Relaxed crystal structures

InS (Pnnm), relaxed in r2SCAN+rVV10:
{"group": "Pnnm", "cell": {"a": 4.463, "b": 10.719, "c": 3.958}, "sites": [["In", "4g", 0.122, 0.1194, 0], ["S", "4g", 0.02, 0.6529, 0]]}

PtIn6Ge2O9 (Fm-3m), relaxed in r2SCAN+rVV10:
{"group": "Fm-3m", "cell": {"a": 10.066}, "sites": [["Pt", "4a", 0, 0, 0], ["In", "24e", 0.2613, 0, 0], ["Ge", "8c", 0.25, 0.25, 0.25], ["O", "4b", 0.5, 0.5, 0.5], ["O", "32f", 0.3506, 0.3506, 0.3506]]}

CdIn4As4Se (R3m), relaxed in r2SCAN+rVV10:
{"group": "R3m", "cell": {"a": 4.299, "c": 52.852}, "sites": [["Cd", "3a", 0, 0, 0], ["In", "3a", 0, 0, 0.1983], ["In", "3a", 0, 0, 0.3986], ["In", "3a", 0, 0, 0.5978], ["In", "3a", 0, 0, 0.7984], ["As", "3a", 0, 0, 0.049], ["As", "3a", 0, 0, 0.2484], ["As", "3a", 0, 0, 0.4488], ["As", "3a", 0, 0, 0.8486], ["Se", "3a", 0, 0, 0.6474]]}

ZrAuIn (F-43m), relaxed in r2SCAN+rVV10:
{"group": "F-43m", "cell": {"a": 6.444}, "sites": [["Zr", "4a", 0, 0, 0], ["Au", "4c", 0.25, 0.25, 0.25], ["In", "4b", 0.5, 0.5, 0.5]]}

InSe (Pnnm), relaxed in r2SCAN+rVV10:
{"group": "Pnnm", "cell": {"a": 4.605, "b": 11.073, "c": 4.125}, "sites": [["In", "4g", 0.114, 0.1176, 0], ["Se", "4g", 0.016, 0.6497, 0]]}
